Relaxed structures from a DFT study of an O vacancy near the interface of orthorhombic Hf0.5Zr0.5O2(100) on amorphous SiO2

They can include metastable forms and reference structures, such as a clean host or a free molecule. Learned potentials proposed many of the starting structures, and made any amorphous part.

A reaction's end (HHf25O173Si37Zr25, charge +1), relaxed in r2SCAN:
261
Lattice="11.3069 0 0 0.0483 11.343 0 0 0 25.8547" pbc="T T T"
O 9.703 7.987 0.004
O 6.704 1.098 0.148
O 2.887 6 0.128
O 11.193 10.282 0.062
O 4.95 7.676 0.226
O 7.267 8.862 0.247
O 9.309 1.89 0.269
O 0.38 6.795 0.309
O 2.501 10.937 0.302
O 4.849 4.11 0.404
Zr 9.14 4.126 0.956
Hf 1.132 5.007 0.992
Hf 3.56 9.28 1.028
Zr 2.381 1.808 1.154
Zr 11.29 8.604 1.209
Zr 4.641 5.843 1.294
Zr 6.801 10.713 1.257
Hf 10.432 0.62 1.442
Hf 5.907 2.804 1.375
Hf 8.23 7.4 1.384
O 8.761 10.781 1.732
O 10.952 3.688 1.838
O 6.602 6.192 1.831
O 1.871 8.481 1.871
O 7.7 3.328 2.438
O 5.295 10.078 2.383
O 0.897 1.095 2.477
O 2.047 3.353 2.484
O 3.144 5.557 2.609
O 8.904 5.616 2.574
O 4.153 7.896 2.648
O 9.899 7.934 2.56
O 6.401 1.083 2.726
O 11.007 10.247 2.691
O 0.686 6.133 2.904
O 5.288 4.058 2.99
O 7.478 8.672 2.95
O 2.972 10.846 2.955
O 9.768 1.632 3.109
Zr 4.581 0.525 3.628
Zr 2.424 7.327 3.628
Zr 0.218 2.865 3.665
Zr 7.074 5.131 3.65
Zr 9.246 9.702 3.733
Hf 7.922 1.831 4.027
Hf 3.444 4.078 4.023
Hf 10.295 6.321 4.023
Hf 5.65 8.591 3.956
Hf 1.239 10.882 3.998
O 3.503 2.005 4.444
O 5.815 6.534 4.45
O 10.32 4.261 4.516
O 1.247 8.806 4.479
O 8.059 11.115 4.493
O 0.498 1.281 5.037
O 5.057 10.335 5.016
O 7.283 3.574 5.064
O 2.758 5.815 5.103
O 9.569 8.101 5.056
O 1.674 3.559 5.238
O 8.471 5.843 5.215
O 6.181 1.307 5.34
O 3.933 8.086 5.251
O 10.705 10.388 5.277
O 9.163 2.027 5.744
O 4.68 4.257 5.715
O 0.201 6.535 5.697
O 6.965 8.819 5.654
O 2.484 11.09 5.692
Zr 2.302 1.81 6.305
Zr 9.095 4.096 6.32
Zr 4.573 6.354 6.29
Zr 0.07 8.641 6.286
Zr 6.844 10.898 6.294
Hf 10.354 0.645 6.627
Hf 8.116 7.439 6.601
Hf 3.65 9.686 6.616
Hf 5.854 2.889 6.678
Hf 1.363 5.143 6.665
O 6.43 6.236 7.099
O 1.925 8.57 7.12
O 4.133 1.746 7.181
O 10.946 3.985 7.159
O 8.675 10.84 7.159
O 0.826 1.136 7.603
O 9.892 7.962 7.641
O 7.622 3.442 7.729
O 3.143 5.669 7.691
O 5.401 10.244 7.659
O 8.777 5.702 7.846
O 11.031 10.231 7.835
O 1.989 3.404 7.945
O 4.279 7.99 7.859
O 6.523 1.171 7.987
O 0.749 6.279 8.337
O 7.508 8.574 8.318
O 9.76 1.763 8.419
O 5.233 3.963 8.427
O 3.059 10.828 8.368
Zr 6.938 5.234 8.931
Zr 2.506 7.446 8.891
Zr 9.21 9.755 8.901
Zr 4.744 0.653 8.979
Zr 0.174 2.901 8.969
Hf 10.209 6.439 9.19
Hf 1.217 10.841 9.157
Hf 5.698 8.72 9.301
Hf 7.928 1.942 9.369
Hf 3.42 4.052 9.368
O 1.204 8.783 9.646
O 5.69 6.624 9.682
O 10.302 4.374 9.819
O 3.523 1.982 9.992
O 8.274 11.291 9.964
O 0.624 1.229 10.121
O 9.605 8.175 10.236
O 2.724 5.842 10.265
O 5.151 10.478 10.265
O 7.297 3.721 10.424
O 8.408 5.998 10.409
O 10.709 10.401 10.373
O 3.891 8.222 10.546
O 6.185 1.472 10.649
O 1.598 3.563 10.64
O 7.026 8.968 10.937
O 11.311 6.567 11.021
O 9.168 2.225 11.148
O 4.656 4.313 11.064
O 2.256 10.851 11.13
Zr 2.18 1.568 11.534
Zr 9.04 4.302 11.511
Zr 4.452 6.424 11.466
Zr 0.142 8.688 11.459
Hf 10.01 0.436 11.685
Zr 6.745 10.977 11.702
Hf 8.243 7.584 11.848
Hf 1.232 5.292 11.872
Hf 5.904 3.063 12.138
O 6.387 6.41 12.162
O 1.838 8.242 12.294
Hf 3.359 9.529 12.329
O 10.869 4.016 12.522
O 0.276 1.504 12.629
O 8.476 11.13 12.598
O 3.009 5.831 12.856
O 9.898 8.213 12.892
O 3.479 1.002 12.979
O 8.784 5.837 13.006
O 10.992 10.355 12.959
O 5.176 10.403 13.11
O 6.09 1.286 13.166
O 7.453 3.837 13.242
O 4.618 7.777 13.193
O 1.9 3.298 13.283
Si 0.285 2.899 13.426
O 7.294 8.329 13.53
O 4.537 3.441 13.601
Si 6.112 7.277 13.579
Si 4.797 0.517 13.808
O 0.796 5.877 13.793
Si 10.346 9.307 14.032
Si 7.817 5.183 14.161
O 2.704 9.884 14.187
Si 2.275 6.144 14.348
Si 3.163 3.527 14.407
O 6.497 6.062 14.627
O 0.311 8.739 14.836
O 11.042 2.713 14.882
O 9.211 9.627 15.138
O 2.886 4.904 15.199
O 2.541 7.465 15.215
Si 1.88 8.95 15.202
O 4.748 0.667 15.435
O 2.858 2.362 15.495
O 8.699 4.987 15.496
O 0.37 0.3 15.974
Si 11.081 1.779 16.199
Si 4.089 1.827 16.393
O 9.527 7.364 16.448
O 9.53 1.589 16.608
O 5.063 3.131 16.572
Si 9.222 8.954 16.628
Si 9.422 5.776 16.727
O 1.79 9.569 16.72
O 10.821 5.023 17.052
Si 0.546 10.511 17.154
O 0.574 2.641 17.31
O 7.506 3.044 17.375
O 7.795 9.15 17.422
O 10.452 9.697 17.407
Si 6.043 3.548 17.79
O 3.645 1.396 17.903
Si 8.736 2.161 17.886
Si 11.114 3.821 18.114
O 8.639 5.566 18.109
O 6.094 5.125 18.181
O 0.781 0.022 18.508
O 8.163 0.906 18.713
O 9.772 3.101 18.718
Si 7.113 8.908 18.898
Si 7.345 5.795 19.008
O 5.557 2.704 19.086
O 5.506 9.097 19.204
O 0.715 4.342 19.319
O 7.306 7.367 19.291
Si 4.223 1.84 19.369
O 1.318 6.922 19.681
O 7.883 9.91 19.911
Si 8.495 0.031 20.021
Si 0.351 10.968 19.997
O 0.603 9.394 20.077
O 4.628 0.516 20.185
O 10.117 11.273 20.244
O 3.286 2.67 20.426
O 7.5 5.052 20.43
Si 1.185 5.455 20.355
O 3.125 8.745 20.437
Si 1.589 8.248 20.576
Si 4.734 8.799 20.618
O 2.644 5.124 20.945
O 1.112 0.45 21.125
O 5.098 4.372 21.207
O 7.917 0.825 21.28
O 5.235 7.438 21.345
Si 3.586 3.933 21.429
O 0.186 5.539 21.635
Si 6.608 4.61 21.694
O 5.114 9.93 21.73
Si 4.698 0.143 21.755
O 1.101 7.946 22.099
O 7.227 3.24 22.26
Si 7.234 1.649 22.444
O 3.31 0.372 22.534
Si 1.718 0.624 22.588
O 5.724 1.07 22.602
O 6.528 5.753 22.843
Si 0.47 6.621 22.813
Si 5.499 7.006 22.886
O 3.403 3.695 23.042
O 1.467 2.098 23.228
O 4.115 6.669 23.639
O 10.428 6.769 23.683
O 6.205 8.202 23.744
O 1.185 10.914 23.68
O 8.092 1.395 23.796
O 1.636 6.178 23.831
Si 2.553 2.892 24.15
H 3.967 1.055 24.532
Si 2.839 6.934 24.632
O 3.513 1.789 24.968
O 2.673 8.465 25.129
Si 5.895 8.685 25.234
Si 7.92 1.926 25.287
Si 10.23 6.442 25.272
Si 1.136 11.1 25.274
O 10.745 4.798 25.542
O 7.444 3.429 25.649
O 1.994 3.497 25.569
O 5.216 10.124 25.575
O 0.646 1.234 25.808
O 8.682 5.89 25.811

A reaction's end (HHf25O173Si37Zr25, charge +1), relaxed in r2SCAN:
261
Lattice="11.3069 0 0 0.0483 11.343 0 0 0 25.8547" pbc="T T T"
O 0.71 1.216 0.04
O 9.718 7.989 0.028
O 2.922 6.005 0.132
O 5.053 7.543 0.124
O 11.281 10.267 0.128
O 6.749 1.041 0.192
O 7.326 8.841 0.191
O 9.331 1.906 0.295
O 0.396 6.808 0.276
O 4.663 3.933 0.516
O 2.571 10.854 0.484
Hf 3.616 9.052 0.822
Hf 1.097 4.99 0.926
Zr 2.53 1.96 1.004
Zr 9.113 4.144 0.954
Zr 4.653 5.757 1.295
Zr 11.293 8.578 1.257
Zr 6.806 10.643 1.273
Hf 5.942 2.753 1.404
Hf 8.227 7.387 1.382
Hf 10.483 0.629 1.467
O 10.924 3.73 1.841
O 6.609 6.133 1.808
O 1.907 8.486 1.831
O 8.772 10.797 1.751
H 2.714 10.921 2.203
O 2.035 3.464 2.433
O 5.275 10.178 2.439
O 0.962 1.106 2.542
O 7.728 3.345 2.461
O 8.907 5.635 2.575
O 4.209 7.912 2.555
O 9.857 7.954 2.578
O 3.209 5.62 2.663
O 10.994 10.257 2.728
O 6.438 1.132 2.755
O 0.692 6.226 2.91
O 7.426 8.728 2.882
O 5.304 4.051 3.013
O 9.806 1.644 3.131
O 2.936 10.806 3.148
Zr 0.262 2.897 3.634
Zr 2.44 7.386 3.601
Zr 4.677 0.618 3.699
Zr 7.067 5.145 3.666
Zr 9.209 9.721 3.731
Hf 5.618 8.645 3.945
Hf 7.966 1.864 4.04
Hf 3.436 4.115 4.037
Hf 10.302 6.338 4.027
Hf 1.097 10.957 4.116
O 5.818 6.578 4.437
O 3.487 2.037 4.47
O 10.327 4.273 4.519
O 1.209 8.823 4.492
O 8.041 11.144 4.503
O 0.442 1.357 5.11
O 7.282 3.593 5.078
O 2.738 5.861 5.116
O 9.555 8.125 5.059
O 5.025 10.374 5.051
O 1.679 3.594 5.236
O 8.466 5.862 5.218
O 3.914 8.128 5.207
O 6.152 1.333 5.332
O 10.671 10.426 5.306
O 6.965 8.855 5.629
O 4.679 4.297 5.721
O 0.163 6.545 5.73
O 2.427 11.121 5.736
O 9.131 2.044 5.782
Zr 2.293 1.85 6.331
Zr 9.101 4.124 6.326
Zr 4.561 6.393 6.278
Zr 0.059 8.647 6.297
Zr 6.836 10.922 6.309
Hf 8.104 7.462 6.596
Hf 3.628 9.719 6.625
Hf 10.334 0.687 6.683
Hf 5.852 2.922 6.689
Hf 1.36 5.171 6.672
O 6.419 6.257 7.094
O 1.919 8.578 7.12
O 4.127 1.771 7.192
O 10.946 3.996 7.173
O 8.66 10.863 7.178
O 0.826 1.161 7.646
O 9.876 7.982 7.648
O 7.62 3.468 7.739
O 3.145 5.693 7.695
O 5.393 10.268 7.668
O 8.772 5.724 7.846
O 4.274 8.016 7.839
O 11.02 10.251 7.849
O 6.517 1.198 7.982
O 1.988 3.431 7.951
O 0.746 6.297 8.349
O 7.494 8.594 8.308
O 9.755 1.786 8.445
O 5.23 3.981 8.432
O 3.052 10.84 8.381
Zr 6.936 5.258 8.932
Zr 2.505 7.465 8.895
Zr 9.199 9.767 8.912
Zr 4.74 0.673 8.988
Zr 0.18 2.924 8.99
Hf 10.204 6.455 9.197
Hf 1.207 10.862 9.172
Hf 5.69 8.739 9.301
Hf 7.915 1.966 9.38
Hf 3.42 4.074 9.377
O 1.196 8.798 9.646
O 5.679 6.643 9.678
O 10.298 4.39 9.832
O 3.509 1.999 9.996
O 8.258 11.309 9.963
O 0.605 1.248 10.148
O 9.603 8.188 10.24
O 2.717 5.86 10.27
O 5.142 10.495 10.273
O 7.291 3.743 10.43
O 8.403 6.015 10.41
O 10.699 10.414 10.383
O 3.887 8.24 10.535
O 6.173 1.492 10.642
O 1.593 3.58 10.649
O 7.028 8.983 10.926
O 11.304 6.578 11.033
O 4.654 4.332 11.065
O 2.243 10.867 11.133
O 9.153 2.237 11.163
Zr 2.172 1.584 11.549
Zr 9.035 4.316 11.52
Zr 4.445 6.442 11.468
Zr 0.145 8.701 11.466
Hf 10.014 0.451 11.697
Zr 6.75 10.992 11.697
Hf 1.224 5.303 11.885
Hf 8.244 7.601 11.852
Hf 5.899 3.08 12.141
O 6.383 6.426 12.159
O 1.848 8.252 12.284
Hf 3.363 9.551 12.325
O 10.86 4.021 12.546
O 0.272 1.513 12.645
O 8.478 11.133 12.599
O 3.01 5.83 12.859
O 9.9 8.225 12.897
O 3.483 0.996 12.972
O 8.779 5.854 13.005
O 10.998 10.365 12.966
O 5.188 10.409 13.104
O 6.095 1.297 13.155
O 7.447 3.855 13.246
O 4.616 7.792 13.187
O 1.889 3.299 13.298
Si 0.273 2.902 13.452
O 7.291 8.346 13.528
O 4.525 3.439 13.595
Si 6.11 7.292 13.577
Si 4.807 0.521 13.801
O 0.801 5.883 13.806
Si 10.361 9.312 14.041
Si 7.815 5.199 14.164
O 2.715 9.891 14.181
Si 3.159 3.522 14.417
Si 2.284 6.141 14.354
O 6.496 6.079 14.626
O 0.334 8.734 14.824
O 11.027 2.685 14.904
O 2.887 4.899 15.207
O 2.568 7.464 15.205
Si 1.901 8.946 15.194
O 9.235 9.629 15.156
O 4.764 0.67 15.424
O 2.858 2.348 15.494
O 8.708 4.999 15.487
O 0.393 0.28 16.009
Si 11.069 1.745 16.222
Si 4.101 1.824 16.385
O 9.572 7.358 16.438
O 5.056 3.146 16.539
O 9.521 1.534 16.634
Si 9.262 8.945 16.644
Si 9.445 5.774 16.72
O 1.83 9.547 16.714
O 10.831 4.996 17.046
Si 0.598 10.486 17.183
O 0.557 2.606 17.333
O 7.504 3.057 17.315
O 7.834 9.128 17.437
O 10.499 9.675 17.418
Si 6.046 3.574 17.746
O 3.685 1.379 17.891
Si 8.701 2.155 17.878
Si 11.096 3.796 18.119
O 6.11 5.155 18.124
O 8.657 5.581 18.099
O 0.939 11.29 18.552
O 8.067 0.946 18.729
O 9.739 3.097 18.706
Si 7.115 8.895 18.899
Si 7.353 5.794 18.986
O 5.567 2.748 19.051
O 5.498 9.058 19.161
O 0.694 4.3 19.33
O 7.328 7.359 19.317
Si 4.273 1.83 19.353
O 1.328 6.868 19.679
O 7.831 9.929 19.917
Si 8.477 0.037 19.996
Si 0.346 10.901 20.008
O 4.751 0.521 20.15
O 0.544 9.315 20.1
O 10.105 11.245 20.062
O 3.305 2.627 20.402
O 7.491 4.993 20.377
Si 1.179 5.407 20.363
O 3.108 8.731 20.379
Si 1.587 8.203 20.563
Si 4.716 8.776 20.574
O 2.625 5.057 20.966
O 0.994 0.334 21.229
O 5.092 4.34 21.209
O 8.042 0.812 21.322
O 5.206 7.403 21.293
Si 3.585 3.87 21.437
O 0.16 5.516 21.627
Si 4.727 0.127 21.724
Si 6.615 4.559 21.655
O 5.093 9.897 21.69
O 1.164 7.888 22.107
O 7.241 3.204 22.241
O 3.307 0.391 22.395
Si 7.271 1.614 22.449
Si 1.737 0.59 22.622
O 5.785 1 22.578
O 6.574 5.731 22.779
Si 0.479 6.584 22.805
Si 5.518 6.958 22.817
O 3.415 3.617 23.04
O 1.427 2.074 23.2
O 4.151 6.56 23.581
O 10.445 6.79 23.677
O 6.228 8.166 23.662
O 8.11 1.395 23.823
O 1.635 6.08 23.815
O 1.347 10.886 23.795
Si 2.536 2.827 24.147
Si 2.874 6.817 24.557
O 3.342 1.733 25.029
O 2.732 8.375 24.997
Si 5.976 8.613 25.168
Si 7.934 1.895 25.317
Si 10.223 6.463 25.26
Si 1.25 11.092 25.377
O 1.891 3.611 25.472
O 10.702 4.816 25.53
O 5.243 10.009 25.578
O 7.406 3.393 25.684
O 8.656 5.911 25.787

A reaction's end (HHf25O173Si37Zr25, charge +1), relaxed in r2SCAN:
261
Lattice="11.3069 0 0 0.0483 11.343 0 0 0 25.8547" pbc="T T T"
O 9.678 7.995 0.006
O 11.158 10.292 0.046
O 2.877 6.005 0.141
O 6.715 1.077 0.185
O 4.943 7.65 0.222
O 7.26 8.846 0.246
O 9.297 1.899 0.274
O 0.353 6.805 0.304
O 4.824 4.079 0.427
O 2.43 10.919 0.356
Zr 9.139 4.133 0.942
Hf 1.107 5.007 0.948
Zr 2.336 1.852 0.958
Hf 3.534 9.272 1.013
Zr 11.276 8.618 1.197
Zr 4.635 5.831 1.289
Zr 6.81 10.673 1.273
Hf 10.427 0.621 1.448
Hf 5.97 2.816 1.356
Hf 8.224 7.39 1.389
O 8.761 10.775 1.749
H 4.24 1.673 1.771
O 10.941 3.69 1.82
O 6.594 6.172 1.833
O 1.85 8.474 1.881
O 7.7 3.332 2.426
O 2.061 3.381 2.429
O 5.31 10.116 2.432
O 0.894 1.099 2.457
O 3.187 5.592 2.648
O 8.901 5.613 2.571
O 4.149 7.934 2.646
O 9.895 7.936 2.559
O 6.345 1.117 2.729
O 11.009 10.247 2.691
O 0.695 6.134 2.919
O 7.467 8.673 2.941
O 5.285 4.029 2.99
O 3 10.848 2.983
O 9.761 1.639 3.11
Zr 0.252 2.866 3.631
Zr 2.421 7.342 3.629
Zr 4.596 0.479 3.719
Zr 7.063 5.126 3.656
Zr 9.251 9.699 3.736
Hf 7.922 1.819 4.029
Hf 3.437 4.098 4.026
Hf 10.303 6.31 4.017
Hf 5.649 8.584 3.962
Hf 1.245 10.901 3.98
O 3.515 2.017 4.42
O 5.812 6.534 4.446
O 10.328 4.25 4.507
O 1.253 8.825 4.491
O 8.035 11.108 4.482
O 0.505 1.291 5.03
O 7.282 3.562 5.056
O 2.752 5.828 5.121
O 9.568 8.098 5.056
O 5.058 10.333 5.053
O 1.681 3.565 5.223
O 8.468 5.835 5.213
O 3.941 8.091 5.259
O 10.698 10.398 5.271
O 6.174 1.292 5.353
O 9.152 2.016 5.744
O 4.683 4.263 5.715
O 0.194 6.539 5.703
O 6.967 8.816 5.657
O 2.505 11.107 5.683
Zr 2.306 1.82 6.297
Zr 9.101 4.09 6.311
Zr 4.57 6.358 6.3
Zr 0.068 8.647 6.28
Zr 6.858 10.89 6.32
Hf 10.364 0.651 6.626
Hf 8.121 7.434 6.602
Hf 3.639 9.685 6.636
Hf 5.853 2.89 6.679
Hf 1.364 5.148 6.666
O 6.431 6.239 7.099
O 1.922 8.571 7.125
O 4.135 1.744 7.178
O 10.95 3.981 7.153
O 8.687 10.841 7.157
O 0.836 1.14 7.6
O 9.895 7.965 7.642
O 7.625 3.442 7.723
O 3.146 5.669 7.699
O 5.401 10.242 7.669
O 8.781 5.701 7.843
O 11.036 10.236 7.833
O 1.993 3.408 7.939
O 4.276 7.99 7.867
O 6.528 1.169 7.99
O 0.751 6.275 8.34
O 7.51 8.582 8.314
O 9.766 1.765 8.416
O 5.235 3.961 8.425
O 3.059 10.827 8.373
Zr 6.943 5.233 8.93
Zr 2.506 7.445 8.9
Zr 9.217 9.754 8.904
Zr 4.749 0.655 8.986
Zr 0.179 2.903 8.968
Hf 10.211 6.439 9.192
Hf 1.217 10.843 9.162
Hf 5.702 8.72 9.307
Hf 7.934 1.943 9.37
Hf 3.422 4.054 9.37
O 1.204 8.784 9.647
O 5.696 6.623 9.682
O 10.305 4.373 9.818
O 3.523 1.983 9.989
O 8.276 11.291 9.96
O 0.624 1.232 10.122
O 9.607 8.175 10.237
O 2.725 5.842 10.269
O 5.148 10.478 10.272
O 7.301 3.721 10.422
O 8.412 5.998 10.408
O 10.712 10.401 10.375
O 3.894 8.22 10.546
O 6.187 1.473 10.647
O 1.602 3.564 10.637
O 7.029 8.969 10.936
O 11.313 6.566 11.023
O 9.171 2.224 11.148
O 4.661 4.313 11.06
O 2.256 10.854 11.131
Zr 2.182 1.57 11.538
Zr 9.044 4.303 11.513
Zr 4.455 6.423 11.468
Zr 0.145 8.688 11.464
Hf 10.016 0.436 11.689
Zr 6.747 10.979 11.704
Hf 8.247 7.584 11.85
Hf 1.234 5.291 11.876
Hf 5.908 3.066 12.14
O 6.391 6.409 12.162
O 1.845 8.242 12.289
Hf 3.366 9.532 12.329
O 10.872 4.013 12.524
O 0.28 1.505 12.631
O 8.479 11.132 12.597
O 3.013 5.83 12.856
O 9.9 8.213 12.893
O 3.486 1.003 12.975
O 8.787 5.838 13.006
O 10.994 10.355 12.961
O 5.182 10.406 13.112
O 6.096 1.288 13.164
O 7.459 3.839 13.243
O 4.622 7.778 13.192
O 1.903 3.299 13.283
Si 0.287 2.898 13.432
O 7.297 8.33 13.529
O 4.539 3.444 13.597
Si 6.115 7.277 13.581
Si 4.803 0.521 13.81
O 0.801 5.878 13.793
Si 10.349 9.305 14.036
Si 7.823 5.184 14.166
O 2.707 9.886 14.181
Si 2.28 6.144 14.349
Si 3.167 3.527 14.409
O 6.502 6.062 14.627
O 0.319 8.732 14.828
O 11.044 2.711 14.887
O 9.215 9.624 15.141
O 2.889 4.904 15.199
O 2.551 7.466 15.209
Si 1.885 8.95 15.198
O 4.756 0.676 15.434
O 2.862 2.36 15.492
O 8.707 4.992 15.497
O 0.371 0.301 15.976
Si 11.078 1.777 16.207
Si 4.096 1.835 16.396
O 9.534 7.364 16.451
O 9.526 1.587 16.61
O 5.061 3.147 16.565
Si 9.229 8.954 16.635
Si 9.426 5.777 16.736
O 1.799 9.569 16.711
O 10.824 5.021 17.06
Si 0.558 10.51 17.156
O 0.57 2.638 17.318
O 7.506 3.065 17.354
O 7.803 9.151 17.428
O 10.465 9.694 17.403
Si 6.044 3.566 17.783
O 3.656 1.403 17.901
Si 8.722 2.169 17.88
Si 11.11 3.817 18.125
O 8.641 5.57 18.116
O 6.099 5.143 18.179
O 0.809 0.011 18.508
O 8.123 0.926 18.703
O 9.762 3.101 18.717
Si 7.104 8.912 18.899
Si 7.348 5.805 19.017
O 5.565 2.72 19.077
O 5.491 9.07 19.184
O 0.708 4.333 19.334
O 7.324 7.377 19.304
Si 4.245 1.835 19.37
O 1.341 6.902 19.699
O 7.834 9.938 19.915
Si 8.478 0.046 20.004
Si 0.344 10.956 19.988
O 0.598 9.379 20.07
O 4.675 0.505 20.156
O 10.1 11.244 20.164
O 3.307 2.649 20.435
O 7.496 5.059 20.437
Si 1.187 5.437 20.377
O 3.122 8.751 20.439
Si 1.591 8.243 20.579
Si 4.731 8.797 20.611
O 2.628 5.081 20.989
O 1.048 0.45 21.135
O 5.097 4.372 21.209
O 7.973 0.86 21.282
O 5.221 7.431 21.341
Si 3.594 3.901 21.46
O 0.17 5.544 21.642
Si 4.703 0.139 21.736
Si 6.603 4.613 21.701
O 5.135 9.924 21.712
O 1.101 7.948 22.105
O 7.235 3.252 22.277
O 3.288 0.341 22.441
Si 7.234 1.657 22.433
Si 1.722 0.632 22.573
O 5.735 1.073 22.558
Si 0.457 6.629 22.814
O 6.518 5.759 22.85
Si 5.483 7.008 22.883
O 3.447 3.659 23.071
O 1.474 2.11 23.192
O 4.099 6.67 23.639
O 10.409 6.791 23.677
O 6.18 8.209 23.745
O 1.189 10.919 23.674
O 8.075 1.388 23.8
O 1.612 6.187 23.847
Si 2.576 2.843 24.166
Si 2.827 6.929 24.634
O 3.369 1.75 25.059
O 2.662 8.461 25.14
Si 5.881 8.673 25.241
Si 7.911 1.905 25.288
Si 10.2 6.459 25.26
Si 1.114 11.099 25.257
O 1.874 3.57 25.504
O 10.706 4.814 25.527
O 5.205 10.101 25.632
O 7.415 3.411 25.661
O 0.592 1.242 25.787
O 8.651 5.897 25.802
